Relaxed surfaces of Sc3SiN2 (P63/mmc)

Miller indices refer to the conventional cell with roughly a = 3.2 Å, c = 18.7 Å. A slab's termination, or an adsorbate's site, needn't be the most stable one. Unless it was free, the lattice is the bulk crystal's, which may come from another functional.

A (10-10) slab (16 N, 24 Sc and 8 Si atoms), relaxed in RPBE with the first 24 atoms held:
48
Lattice="3.236 0 0 0 18.7924 0 0 0 28.9121" pbc="T T F"
Si 0 4.698 6.782
Sc 1.618 2.424 7.229
Sc 1.618 6.972 7.229
N 0 1.282 8.082
N 0 8.114 8.082
Si 1.618 4.698 8.923
Sc 1.618 9.417 9.113
Sc 1.618 18.771 9.113
Sc 0 2.532 9.937
Sc 0 6.864 9.937
N 0 10.742 9.937
N 0 17.447 9.937
N 1.618 1.346 10.871
N 1.618 8.051 10.871
Sc 1.618 11.929 10.871
Sc 1.618 16.26 10.871
Sc 0 0 11.805
Si 0 4.698 11.805
Sc 0 9.396 11.805
Si 0 14.094 11.805
Sc 1.618 2.532 12.739
Sc 1.618 6.864 12.739
N 1.618 10.742 12.739
N 1.618 17.447 12.739
N 0 1.355 13.677
N 0 8.041 13.677
Sc 0 11.93 13.659
Sc 0 16.258 13.659
Si 1.618 4.698 14.622
Sc 1.618 9.399 14.577
Si 1.618 14.094 14.614
Sc 1.618 18.789 14.577
N 0 10.747 15.544
N 0 17.442 15.544
Sc 0 2.495 15.583
Sc 0 6.901 15.583
N 1.618 1.303 16.445
N 1.618 8.093 16.445
Sc 1.618 11.979 16.465
Sc 1.618 16.21 16.465
Sc 0 9.423 17.283
Sc 0 18.766 17.283
Si 0 14.094 17.521
N 1.618 10.699 18.323
N 1.618 17.49 18.323
Sc 0 11.829 19.188
Sc 0 16.36 19.188
Si 1.618 14.094 19.649
